Relaxed structures from a DFT study of a Ge dangling bond (backed by three Ge) near the interface of HfO2 on Ge(001)

They can include metastable forms and reference structures, such as a clean host or a free molecule. Learned potentials proposed many of the starting structures, and made any amorphous part.

A periodic cell (Ge88H3Hf37O86, charge +1), relaxed in HSE06:
214
Lattice="11.3521 0 0 0 11.3521 0 -0.0988 -0.4446 27.7928" pbc="T T T"
Ge 0.342 2.431 0.489
Ge 5.829 7.948 0.519
Ge 11.076 8.762 0.477
Ge 2.644 0.04 0.631
Ge 3.261 5.002 0.631
Ge 8.117 5.516 0.558
Ge 5.084 3.238 0.671
Ge 8.774 11.274 0.715
Ge 9.8 7.013 1.7
Ge 7.06 9.779 1.735
Ge 4.189 1.373 1.948
Ge 1.441 4.086 1.951
Ge 4.172 6.882 1.952
Ge 1.291 9.891 1.996
Ge 10.078 1.394 2.088
Ge 6.905 4.086 2.068
Ge 11.279 5.606 3.172
Ge 5.658 11.229 3.213
Ge 2.765 8.408 3.283
Ge 8.468 8.411 3.261
Ge 8.485 2.747 3.373
Ge 2.768 2.679 3.453
Ge 5.616 5.601 3.474
Ge 0.004 11.264 3.532
Ge 7.065 1.26 4.713
Ge 9.904 4.233 4.725
Ge 1.349 6.978 4.684
Ge 4.229 9.844 4.691
Ge 4.196 4.134 4.811
Ge 7.072 7.052 4.78
Ge 9.856 9.802 4.769
Ge 1.41 1.325 4.92
Ge 5.666 2.712 6.148
Ge 2.771 5.588 6.142
Ge 11.316 8.397 6.14
Ge 11.305 2.805 6.197
Ge 8.499 5.637 6.177
Ge 5.641 8.462 6.166
Ge 2.868 11.238 6.22
Ge 8.466 11.243 6.167
Ge 7.071 4.17 7.55
Ge 4.2 7.013 7.544
Ge 4.284 1.329 7.626
Ge 9.874 1.347 7.567
Ge 1.393 4.213 7.611
Ge 9.927 7.024 7.618
Ge 1.386 9.821 7.568
Ge 7.072 9.858 7.607
Ge -0.029 -0.069 8.959
Ge 5.698 -0.082 9.04
Ge 2.842 2.791 8.991
Ge 8.494 2.79 8.988
Ge -0.009 5.619 9.037
Ge 5.635 5.596 8.952
Ge 2.786 8.402 8.983
Ge 8.535 8.482 9.021
Ge 7.079 7.031 10.337
Ge 4.224 9.817 10.348
Ge 1.392 1.366 10.351
Ge 7.125 1.368 10.426
Ge 4.23 4.223 10.442
Ge 9.947 4.173 10.421
Ge 1.37 7.051 10.481
Ge 9.96 9.903 10.481
Ge 2.797 -0.095 11.69
Ge 5.635 8.4 11.749
Ge 5.667 2.762 11.798
Ge 8.533 5.654 11.758
Ge 8.608 0.048 11.887
Ge 0.004 2.746 11.858
Ge 2.758 5.616 11.884
Ge 0.039 8.518 11.964
Ge 7.036 9.96 13.038
Ge 4.14 1.344 13.08
Ge 7.22 4.111 13.128
Ge 4.214 7.015 13.237
Ge 9.884 7.12 13.334
Ge 1.514 9.984 13.336
Ge 1.388 4.193 13.367
Ge 10.088 1.338 13.456
Ge 10.68 5.067 14.338
Ge 5.878 5.67 14.339
Ge 5.511 -0.117 14.408
Ge 8.147 8.424 14.521
Ge 2.703 2.54 14.628
Ge 8.989 3.208 14.589
Ge 3.214 8.776 14.606
O 6.803 7.219 14.71
Ge 0.391 0.151 14.954
O 4.432 10.027 15.212
H 6.309 0.605 15.501
O 1.597 1.408 15.558
O 3.923 3.099 15.679
O 5.891 5.259 16.052
O 3.09 5.612 16.146
O 2.668 8.418 16.194
O 8.027 8.83 16.225
O 8.649 3.04 16.28
O 11.051 10.758 16.35
O 8.545 5.937 16.673
Hf 6.688 7.147 16.885
O 0.182 7.751 16.864
O 5.021 8.021 17.233
Hf 4.123 4.361 17.308
Hf 1.966 6.766 17.318
O 4.367 0.685 17.431
O 2.24 10.613 17.389
O 5.866 3.041 17.47
Hf 7.56 4.219 17.544
Hf 4.206 9.822 17.498
O 8.249 0.535 17.566
O 2.379 3.209 17.838
O 0.35 5.51 17.776
O 6.2 10.381 17.794
Hf 2.459 1.176 17.94
Hf 0.529 9.534 17.885
Hf 6.289 1.141 18.034
Hf 9.978 6.768 18.073
Hf 8.254 9.892 18.148
O 6.019 5.623 18.389
O 9.971 8.82 18.356
O 0.461 1.253 18.643
O 7.706 7.764 18.551
Hf 9.73 1.544 18.694
O 2.973 5.544 18.705
O 1.979 8.208 18.802
O 10.457 3.517 18.926
O 7.991 2.714 19.005
O 8.485 5.274 19.021
Hf 1.013 4.084 19.09
O 9.735 11.024 19.431
O 4.054 9.843 19.54
O 0.924 10.245 19.806
O 5.745 0.874 19.917
O 2.857 1.044 19.9
O 4.29 3.638 19.898
Hf 6.912 6.493 19.963
O 10.391 6.642 20.012
O 7.539 10.103 20.059
Hf 9.115 3.981 20.501
O 5.965 8.139 20.597
Hf 0.84 0.776 20.73
O 1.375 5.295 20.739
Hf 3.457 5.363 20.709
Hf 2.422 9.064 20.672
O 9.978 1.84 20.795
O 1.181 2.803 20.763
Hf 5.649 10.221 20.759
Hf 4.437 2.031 20.985
Hf 9.143 10.332 21.248
O 3.346 7.289 21.257
O 7.934 5.476 21.367
O 5.41 5.74 21.443
O 10.512 4.518 21.831
Hf 10.852 6.719 21.92
O 0.827 8.331 22.013
O 9.35 8.482 21.962
O 1.926 10.838 22.041
O 8.075 3.104 22.116
O 4.082 9.512 22.068
O 10.8 -0.208 22.187
O 5.329 0.308 22.349
Hf 5.064 7.691 22.392
O 8.181 0.234 22.481
O 3.162 1.752 22.522
Hf 1.029 3.967 22.464
O 3.063 4.391 22.465
O 5.345 3.117 22.597
Hf 6.745 4.549 22.746
Hf 9.514 1.842 22.837
O 6.697 9.279 22.769
O 0.217 2.122 23.254
Hf 3.522 -0.121 23.365
O 0.801 5.839 23.4
O 6.688 6.729 23.393
Hf 0.569 9.821 23.367
O 9.51 6.451 23.488
Hf 8.286 8.143 23.759
Hf 6.648 -0.248 23.938
Hf 3.774 3.233 23.976
O 4.529 7.494 24.344
O 2.369 9.764 24.286
O 10.295 9.041 24.404
O 9.426 3.353 24.467
O 1.761 3.691 24.557
O 9.365 0.907 24.691
O 7.253 4.632 24.7
O 4.887 10.445 24.716
O 2.949 1.389 24.922
O 6.791 1.543 24.947
O 4.724 4.747 24.871
O 0.29 -0.163 25.032
O 7.953 9.873 24.969
Hf 0.978 1.759 25.122
Hf 9.234 5.346 25.125
Hf 5.971 6.282 25.314
Hf 1.401 5.709 25.371
O 8.03 7.002 25.535
Hf 3.573 8.817 25.614
Hf 9.762 10.544 25.624
Hf 8.358 2.282 25.814
O 2.119 7.483 25.794
O 10.954 5.666 26.072
O 11.057 2.358 26.65
O 5.166 7.795 26.685
O 2.485 4.841 26.875
O 8.55 4.098 26.974
H 0.312 7.935 26.968
O 8.552 0.503 27.059
H 5.48 2.388 27.063
O 3.304 9.933 27.263
O 1.471 0.821 27.641
O 9.878 9.698 27.623
O 6.641 6.042 27.655

A periodic cell (Ge88H3Hf37O86, net moment 1 μB), relaxed in HSE06:
214
Lattice="11.3521 0 0 0 11.3521 0 -0.0988 -0.4446 27.7928" pbc="T T T"
Ge 0.337 2.401 0.48
Ge 8.134 5.492 0.54
Ge 5.849 7.93 0.493
Ge 11.118 8.712 0.49
Ge 2.645 0.018 0.623
Ge 5.093 3.216 0.665
Ge 3.27 4.974 0.661
Ge 8.828 11.201 0.706
Ge 9.822 6.978 1.702
Ge 7.081 9.751 1.73
Ge 4.199 1.35 1.944
Ge 4.196 6.872 1.943
Ge 1.445 4.05 1.959
Ge 1.307 9.873 2.008
Ge 10.091 1.359 2.086
Ge 6.92 4.069 2.055
Ge 11.296 5.581 3.179
Ge 5.68 11.213 3.208
Ge 2.791 8.395 3.285
Ge 8.49 8.388 3.262
Ge 8.499 2.728 3.362
Ge 2.783 2.653 3.463
Ge 5.64 5.59 3.467
Ge 0.026 11.25 3.542
Ge 7.083 1.252 4.711
Ge 9.918 4.211 4.727
Ge 1.367 6.964 4.681
Ge 4.251 9.833 4.695
Ge 4.215 4.128 4.808
Ge 7.091 7.038 4.785
Ge 9.874 9.79 4.773
Ge 1.426 1.309 4.937
Ge 5.69 2.709 6.149
Ge 2.795 5.588 6.145
Ge -0.013 8.386 6.143
Ge 11.324 2.797 6.209
Ge 8.52 5.624 6.183
Ge 5.663 8.457 6.173
Ge 2.889 11.226 6.232
Ge 8.49 11.245 6.171
Ge 4.302 1.332 7.625
Ge 9.897 1.345 7.59
Ge 1.418 4.211 7.611
Ge 7.093 4.167 7.564
Ge 4.214 7.021 7.559
Ge 9.945 7.021 7.623
Ge 1.407 9.806 7.58
Ge 7.093 9.863 7.605
Ge -0.002 -0.082 8.974
Ge 5.72 -0.072 9.037
Ge 2.866 2.793 8.998
Ge 8.526 2.804 9.015
Ge 0.024 5.623 9.034
Ge 5.651 5.602 8.959
Ge 2.811 8.412 9.019
Ge 8.548 8.489 9.021
Ge 7.088 7.044 10.338
Ge 1.419 1.365 10.356
Ge 7.132 1.379 10.431
Ge 9.993 4.199 10.442
Ge 4.253 9.854 10.378
Ge 4.245 4.237 10.457
Ge 1.388 7.047 10.5
Ge 9.969 9.902 10.496
Ge 2.849 -0.035 11.734
Ge 8.581 5.718 11.744
Ge 5.7 2.795 11.816
Ge 5.663 8.422 11.766
Ge 8.606 0.061 11.889
Ge 0.065 2.755 11.857
Ge 2.773 5.612 11.919
Ge 0.036 8.499 11.976
Ge 7.313 4.14 13.088
Ge 7.071 9.959 13.084
Ge 4.191 1.412 13.173
Ge 4.239 7.035 13.257
Ge 1.537 9.975 13.299
Ge 10.071 1.393 13.415
Ge 1.357 4.217 13.392
Ge 9.948 7.042 13.373
Ge 5.962 5.692 14.289
Ge 5.532 -0.12 14.456
Ge 8.238 8.417 14.536
Ge 9.113 3.337 14.577
Ge 3.23 8.814 14.631
Ge 2.653 2.574 14.706
Ge 10.829 5.161 14.686
O 6.821 7.274 14.699
Ge 0.334 0.137 14.838
O 4.377 10.1 15.256
O 1.507 1.381 15.509
H 6.332 0.541 15.588
O 5.939 5.232 15.995
O 3.539 2.858 16.165
O 8.582 3.053 16.228
O 2.585 8.481 16.194
O 10.99 10.759 16.232
O 3.09 5.671 16.35
O 8.075 8.863 16.251
O 8.516 5.987 16.643
Hf 6.612 7.156 16.844
O 0.013 7.954 17.027
O 5.044 8.201 17.139
Hf 7.471 4.223 17.439
Hf 1.883 6.925 17.373
O 8.094 0.543 17.541
O 4.376 0.615 17.482
O 2.144 10.712 17.519
O 5.756 3.091 17.552
Hf 3.971 4.407 17.575
O 0.292 5.617 17.666
Hf 4.077 9.888 17.65
Hf 2.438 1.373 17.796
Hf 0.348 9.771 17.94
Hf 6.265 1.207 18.108
O 2.18 3.384 18.135
Hf 9.9 6.721 18.092
Hf 8.157 9.873 18.142
O 5.841 5.706 18.341
O 6.176 10.363 18.31
O 7.646 7.768 18.503
O 0.497 1.212 18.612
Hf 9.735 1.549 18.594
O 9.941 10.847 18.7
O 1.994 8.39 18.813
O 7.992 2.729 18.935
O 10.437 3.495 18.866
O 8.318 5.288 18.934
O 2.791 5.711 18.88
O 9.972 8.561 19.001
Hf 0.836 4.403 19.249
O 4.037 9.949 19.651
O 2.846 1.161 19.825
O 4.245 3.748 19.914
Hf 6.808 6.505 19.917
O 5.814 1.003 20.008
O 10.418 6.002 19.971
O 0.639 10.236 19.988
O 7.946 10.191 20.19
Hf 9.113 4.085 20.409
O 5.996 8.215 20.533
O 10.037 1.538 20.628
Hf 0.944 0.932 20.72
Hf 2.451 9.124 20.715
Hf 9.885 9.838 20.685
Hf 5.883 10.286 20.723
O 1.158 2.947 20.752
Hf 3.405 5.427 20.843
Hf 4.417 2.087 20.998
O 1.315 5.458 20.995
O 7.916 5.531 21.293
O 3.346 7.375 21.294
O 5.386 5.797 21.425
O 9.4 8.245 21.814
O 10.478 4.352 21.894
Hf 10.889 6.567 21.923
O 0.743 8.302 21.946
O 8.099 3.115 21.974
O 1.912 10.845 22.016
O 4.139 9.572 22.057
O 10.683 10.96 22.218
O 5.315 0.355 22.353
Hf 5.117 7.793 22.39
O 3.123 1.772 22.491
O 8.033 0.367 22.572
O 5.319 3.169 22.615
Hf 0.983 3.91 22.564
O 3.025 4.414 22.561
Hf 9.437 1.673 22.686
Hf 6.79 4.545 22.685
O 6.686 9.285 22.726
O 0.264 1.958 23.14
Hf 3.54 -0.139 23.338
O 6.705 6.742 23.337
Hf 0.558 9.765 23.369
O 0.718 5.784 23.492
O 9.508 6.374 23.451
Hf 8.33 8.13 23.652
Hf 6.679 -0.209 23.922
Hf 3.754 3.235 24.026
O 2.403 9.678 24.2
O 4.544 7.478 24.312
O 9.447 3.344 24.439
O 10.294 8.947 24.36
O 1.692 3.631 24.608
O 7.238 4.65 24.625
O 9.539 0.884 24.679
O 4.86 10.439 24.716
O 2.895 1.357 24.893
O 7.981 9.847 24.9
O 6.897 1.51 25.043
O 4.685 4.721 24.965
O 0.347 -0.305 25.066
Hf 0.907 1.662 25.065
Hf 9.226 5.32 25.107
Hf 5.986 6.28 25.265
Hf 1.368 5.68 25.442
O 8.03 7.005 25.468
Hf 3.589 8.812 25.585
Hf 9.766 10.471 25.591
Hf 8.52 2.225 25.822
O 2.136 7.446 25.786
O 10.912 5.672 26.126
O 11.002 2.286 26.641
O 5.185 7.783 26.661
O 8.547 4.076 26.948
O 2.435 4.804 26.93
O 8.629 0.406 27.039
H 0.411 7.891 27.011
H 5.478 2.368 27.057
O 3.28 9.91 27.241
O 1.47 0.8 27.641
O 6.678 6.038 27.635
O 9.91 9.614 27.609

A periodic cell (Ge88H3Hf37O86, charge -1), relaxed in HSE06:
214
Lattice="11.3521 0 0 0 11.3521 0 -0.0988 -0.4446 27.7928" pbc="T T T"
Ge 0.337 2.401 0.487
Ge 8.131 5.495 0.543
Ge 5.846 7.932 0.496
Ge 11.112 8.717 0.487
Ge 2.647 0.02 0.625
Ge 5.093 3.216 0.669
Ge 3.273 4.976 0.673
Ge 8.82 11.208 0.707
Ge 9.819 6.98 1.7
Ge 7.08 9.75 1.732
Ge 4.199 1.349 1.948
Ge 1.446 4.046 1.963
Ge 4.199 6.871 1.953
Ge 1.307 9.872 2.006
Ge 10.091 1.355 2.09
Ge 6.92 4.068 2.058
Ge 11.292 5.577 3.175
Ge 5.678 11.208 3.21
Ge 2.788 8.392 3.29
Ge 8.489 8.386 3.265
Ge 8.499 2.725 3.365
Ge 2.782 2.649 3.469
Ge 5.642 5.587 3.475
Ge 0.026 11.245 3.546
Ge 7.083 1.245 4.712
Ge 9.92 4.208 4.728
Ge 1.362 6.955 4.679
Ge 4.25 9.828 4.698
Ge 4.215 4.123 4.814
Ge 7.093 7.034 4.792
Ge 9.874 9.784 4.778
Ge 1.427 1.302 4.942
Ge 2.789 5.581 6.148
Ge -0.016 8.373 6.146
Ge 5.691 2.701 6.152
Ge 11.323 2.791 6.212
Ge 8.523 5.617 6.187
Ge 5.661 8.451 6.178
Ge 2.889 11.217 6.238
Ge 8.489 11.239 6.174
Ge 4.304 1.323 7.63
Ge 9.897 1.337 7.592
Ge 1.417 4.201 7.619
Ge 7.096 4.157 7.565
Ge 4.208 7.012 7.56
Ge 9.944 7.012 7.633
Ge 1.407 9.788 7.579
Ge 7.093 9.855 7.612
Ge -0.003 -0.102 8.967
Ge 5.723 -0.078 9.046
Ge 2.868 2.779 9.005
Ge 8.53 2.796 9.02
Ge 0.022 5.612 9.045
Ge 5.647 5.59 8.952
Ge 2.807 8.398 9.026
Ge 8.543 8.477 9.031
Ge 1.415 1.339 10.347
Ge 7.08 7.023 10.339
Ge 7.138 1.372 10.442
Ge 4.254 9.841 10.381
Ge 4.255 4.226 10.461
Ge 9.99 4.187 10.454
Ge 1.389 7.035 10.512
Ge 9.971 9.891 10.502
Ge 2.85 -0.046 11.736
Ge 0.079 2.731 11.845
Ge 5.719 2.798 11.831
Ge 8.576 5.716 11.751
Ge 5.663 8.409 11.77
Ge 8.617 0.058 11.901
Ge 2.765 5.574 11.92
Ge 0.01 8.47 11.987
Ge 7.357 4.115 13.119
Ge 7.09 9.935 13.088
Ge 4.193 1.41 13.173
Ge 4.231 7.011 13.253
Ge 1.524 9.96 13.291
Ge 10.056 1.428 13.429
Ge 1.285 4.237 13.38
Ge 9.99 6.948 13.394
Ge 5.974 5.679 14.277
Ge 5.535 -0.139 14.445
Ge 8.274 8.378 14.524
Ge 9.245 3.449 14.614
Ge 3.222 8.802 14.626
Ge 2.634 2.601 14.676
O 6.821 7.267 14.695
Ge 0.324 0.144 14.816
Ge 10.983 5.27 14.955
O 4.378 10.083 15.253
O 1.52 1.371 15.501
H 6.329 0.523 15.584
O 5.932 5.233 15.996
O 3.513 2.863 16.159
O 8.643 3.073 16.249
O 2.584 8.488 16.203
O 8.072 8.857 16.244
O 10.995 10.761 16.221
O 3.081 5.678 16.359
O 8.499 5.999 16.665
Hf 6.612 7.157 16.831
O 0.005 7.964 17.05
O 5.035 8.19 17.156
Hf 7.487 4.219 17.423
Hf 1.879 6.932 17.392
O 8.084 0.549 17.527
O 4.37 0.608 17.456
O 5.764 3.087 17.535
O 2.135 10.719 17.519
Hf 3.988 4.423 17.565
Hf 4.06 9.874 17.637
Hf 2.445 1.383 17.726
O 0.298 5.671 17.808
Hf 0.336 9.784 17.928
Hf 6.253 1.201 18.084
O 2.202 3.386 18.146
Hf 9.879 6.742 18.133
Hf 8.153 9.875 18.124
O 5.825 5.704 18.343
O 6.168 10.359 18.299
O 7.641 7.769 18.507
O 0.503 1.234 18.587
Hf 9.728 1.568 18.576
O 9.934 10.866 18.68
O 2.012 8.403 18.816
O 8.002 2.734 18.943
O 10.446 3.509 18.897
O 8.305 5.287 18.937
O 2.82 5.715 18.888
O 9.95 8.589 19.013
Hf 0.866 4.373 19.266
O 4.033 9.957 19.646
O 2.854 1.172 19.796
O 4.253 3.755 19.926
Hf 6.794 6.502 19.908
O 5.808 1.006 19.989
O 10.336 6.047 20.035
O 0.623 10.239 19.985
O 7.93 10.209 20.176
Hf 9.111 4.106 20.42
O 5.992 8.217 20.532
O 10.05 1.504 20.616
Hf 0.972 0.929 20.668
Hf 2.451 9.126 20.717
Hf 9.864 9.887 20.687
Hf 5.872 10.29 20.7
O 1.166 2.937 20.784
Hf 3.407 5.434 20.849
Hf 4.415 2.087 20.982
O 1.308 5.463 20.993
O 7.889 5.53 21.298
O 3.346 7.38 21.301
O 5.379 5.805 21.44
O 9.414 8.29 21.833
O 10.479 4.348 21.907
Hf 10.892 6.586 21.936
O 8.108 3.115 21.983
O 0.764 8.305 21.965
O 1.916 10.851 22.003
O 4.14 9.576 22.056
O 10.682 10.97 22.242
O 5.323 0.356 22.339
Hf 5.123 7.798 22.391
O 3.132 1.772 22.489
O 8.048 0.363 22.56
O 5.321 3.168 22.61
Hf 0.978 3.913 22.584
O 3.02 4.415 22.566
Hf 9.456 1.669 22.679
Hf 6.788 4.542 22.693
O 6.691 9.286 22.727
O 0.258 1.978 23.189
Hf 3.545 -0.133 23.328
O 6.709 6.749 23.345
Hf 0.555 9.776 23.371
O 0.72 5.786 23.506
O 9.504 6.384 23.451
Hf 8.332 8.143 23.653
Hf 6.686 -0.203 23.906
Hf 3.762 3.237 24.022
O 2.403 9.7 24.206
O 4.545 7.485 24.314
O 9.448 3.358 24.449
O 10.301 8.953 24.377
O 1.707 3.64 24.628
O 7.242 4.655 24.634
O 9.518 0.889 24.678
O 4.867 10.443 24.707
O 2.914 1.365 24.895
O 7.98 9.855 24.899
O 6.884 1.521 25.027
O 4.693 4.726 24.958
O 0.343 -0.29 25.075
Hf 0.927 1.669 25.089
Hf 9.23 5.329 25.112
Hf 5.99 6.287 25.268
Hf 1.373 5.689 25.451
O 8.033 7.011 25.476
Hf 3.594 8.824 25.58
Hf 9.764 10.483 25.594
Hf 8.506 2.235 25.813
O 2.138 7.46 25.782
O 10.915 5.679 26.134
O 11.005 2.293 26.649
O 5.184 7.789 26.664
O 2.443 4.828 26.942
O 8.619 0.417 27.041
O 8.546 4.081 26.951
H 0.4 7.901 27.003
H 5.473 2.37 27.059
O 3.288 9.919 27.239
O 1.476 0.806 27.639
O 6.672 6.039 27.636
O 9.905 9.623 27.61

A periodic cell (Ge88H4Hf37O86), relaxed in r2SCAN:
215
Lattice="11.3521 0 0 0 11.3521 0 -0.0988 -0.4446 27.7928" pbc="T T T"
Ge 0.343 2.449 0.478
Ge 5.829 7.949 0.518
Ge 11.06 8.787 0.455
Ge 2.645 0.053 0.62
Ge 3.279 4.994 0.642
Ge 8.121 5.517 0.555
Ge 5.102 3.232 0.669
Ge 8.744 11.321 0.704
Ge 9.8 7.026 1.684
Ge 7.058 9.788 1.725
Ge 4.191 1.375 1.946
Ge 1.446 4.087 1.949
Ge 4.172 6.886 1.952
Ge 1.286 9.897 1.976
Ge 10.076 1.409 2.077
Ge 6.911 4.089 2.068
Ge 11.274 5.605 3.161
Ge 5.65 11.222 3.212
Ge 2.756 8.41 3.276
Ge 8.465 8.416 3.254
Ge 8.484 2.749 3.376
Ge 2.765 2.676 3.455
Ge 5.614 5.6 3.476
Ge -0.006 11.263 3.518
Ge 7.062 1.255 4.707
Ge 9.903 4.232 4.726
Ge 1.341 6.97 4.673
Ge 4.222 9.838 4.691
Ge 4.193 4.131 4.814
Ge 7.07 7.052 4.779
Ge 9.854 9.8 4.767
Ge 1.403 1.317 4.915
Ge 5.663 2.702 6.146
Ge 2.76 5.581 6.142
Ge 11.307 8.38 6.134
Ge 11.301 2.795 6.2
Ge 8.494 5.631 6.178
Ge 5.633 8.455 6.169
Ge 2.857 11.228 6.22
Ge 8.457 11.237 6.167
Ge 7.068 4.158 7.549
Ge 4.187 7.003 7.546
Ge 4.279 1.318 7.623
Ge 9.87 1.333 7.572
Ge 1.387 4.202 7.618
Ge 9.918 7.015 7.624
Ge 1.381 9.793 7.559
Ge 7.065 9.852 7.611
Ge 11.315 -0.113 8.946
Ge 5.62 5.579 8.945
Ge 5.688 -0.091 9.049
Ge 2.838 2.768 8.994
Ge 8.491 2.78 8.994
Ge -0.021 5.604 9.046
Ge 2.776 8.386 8.993
Ge 8.517 8.468 9.028
Ge 1.385 1.312 10.324
Ge 7.058 7.005 10.333
Ge 7.119 1.36 10.436
Ge 4.23 4.204 10.447
Ge 9.939 4.157 10.438
Ge 4.215 9.803 10.363
Ge 1.36 7.035 10.492
Ge 9.954 9.88 10.493
Ge 2.789 -0.107 11.71
Ge 0.023 2.679 11.812
Ge 5.674 2.757 11.824
Ge 8.509 5.659 11.756
Ge 5.626 8.378 11.757
Ge 8.603 0.034 11.897
Ge 2.739 5.573 11.881
Ge 0.004 8.475 11.994
Ge 4.136 1.336 13.108
Ge 7.052 9.923 13.054
Ge 7.25 4.098 13.152
Ge 4.191 6.983 13.238
Ge 1.318 4.137 13.29
Ge 9.888 7 13.346
Ge 1.486 9.97 13.353
Ge 10.069 1.36 13.457
Ge 5.879 5.657 14.332
Ge 5.525 -0.137 14.41
Ge 10.813 5.094 14.529
Ge 8.187 8.377 14.522
Ge 2.683 2.578 14.619
Ge 9.104 3.308 14.599
Ge 3.206 8.768 14.602
O 6.772 7.231 14.719
Ge 0.358 0.167 14.967
O 4.439 10.011 15.23
H 6.31 0.586 15.516
O 1.593 1.413 15.587
O 3.89 3.11 15.717
H 11.264 5.33 15.957
O 5.875 5.259 16.061
O 3.078 5.646 16.189
O 2.666 8.445 16.21
O 8.017 8.83 16.231
O 8.699 3.052 16.298
O 11.007 10.806 16.393
O 8.502 5.96 16.689
Hf 6.657 7.153 16.885
O 0.162 7.804 16.906
Hf 4.118 4.393 17.333
O 4.978 7.999 17.293
O 4.35 0.68 17.41
Hf 1.96 6.815 17.358
O 2.205 10.626 17.416
O 8.218 0.54 17.528
O 5.861 3.04 17.469
Hf 7.561 4.218 17.521
Hf 4.162 9.809 17.502
O 6.171 10.358 17.814
Hf 2.448 1.21 17.891
O 2.356 3.251 17.862
O 0.351 5.607 17.927
Hf 0.483 9.579 17.919
Hf 6.268 1.137 18.006
Hf 9.935 6.794 18.102
Hf 8.229 9.901 18.126
O 5.984 5.611 18.404
O 9.938 8.826 18.433
O 0.465 1.259 18.643
Hf 9.727 1.564 18.633
O 7.687 7.759 18.556
O 2.965 5.578 18.748
O 1.991 8.254 18.824
O 10.474 3.531 18.925
O 8.003 2.712 19.008
O 8.473 5.266 19.017
Hf 1.019 4.119 19.132
O 9.726 -0.298 19.376
O 4.035 9.874 19.554
O 5.745 0.885 19.901
O 2.851 1.067 19.875
O 4.282 3.657 19.901
O 0.88 10.249 19.85
Hf 6.896 6.482 19.959
O 10.318 6.642 20.053
O 7.543 10.102 20.056
Hf 9.118 3.979 20.496
O 5.951 8.14 20.584
Hf 0.842 0.807 20.721
Hf 3.45 5.383 20.74
Hf 2.42 9.084 20.694
Hf 5.65 10.225 20.74
O 10.011 1.835 20.777
O 1.207 2.835 20.787
O 1.349 5.354 20.801
Hf 4.426 2.034 20.96
Hf 9.174 10.334 21.204
O 3.344 7.308 21.276
O 7.925 5.463 21.369
O 5.403 5.743 21.465
O 10.51 4.492 21.852
Hf 10.876 6.707 21.923
O 0.829 8.334 22.036
O 9.356 8.501 21.968
O 1.927 10.853 22.044
O 8.078 3.083 22.113
O 4.088 9.519 22.081
O 10.798 -0.188 22.2
O 5.338 0.312 22.335
O 8.186 0.213 22.444
Hf 5.081 7.698 22.402
O 3.166 1.754 22.519
Hf 1.031 3.967 22.505
O 3.066 4.399 22.492
O 5.348 3.118 22.586
Hf 9.537 1.829 22.814
Hf 6.754 4.535 22.754
O 6.688 9.255 22.776
O 0.235 2.112 23.271
Hf 3.53 -0.117 23.359
O 0.802 5.834 23.442
O 6.703 6.712 23.41
Hf 0.56 9.834 23.375
O 9.522 6.45 23.482
Hf 8.293 8.149 23.755
Hf 6.656 -0.242 23.916
Hf 3.793 3.222 23.982
O 4.525 7.477 24.346
O 2.362 9.775 24.297
O 10.29 9.047 24.419
O 9.454 3.361 24.451
O 1.778 3.685 24.582
O 9.304 0.912 24.668
O 7.275 4.588 24.721
O 4.9 10.436 24.708
O 2.977 1.379 24.931
O 6.731 1.568 24.898
O 4.743 4.734 24.888
O 0.27 -0.146 25.039
O 7.938 9.869 24.973
Hf 1.003 1.757 25.145
Hf 9.261 5.349 25.124
Hf 5.982 6.275 25.326
Hf 1.412 5.708 25.396
O 8.048 6.991 25.545
Hf 3.583 8.823 25.607
Hf 9.74 10.568 25.622
Hf 8.299 2.331 25.761
O 2.131 7.484 25.815
O 10.963 5.668 26.105
O 11.066 2.389 26.636
O 5.177 7.803 26.676
O 2.508 4.825 26.878
H 0.273 7.98 26.928
O 8.516 0.549 27.04
O 8.562 4.093 26.975
H 5.498 2.391 27.058
O 3.317 9.943 27.254
O 1.48 0.839 27.602
O 6.626 6.025 27.638
O 9.86 9.738 27.615
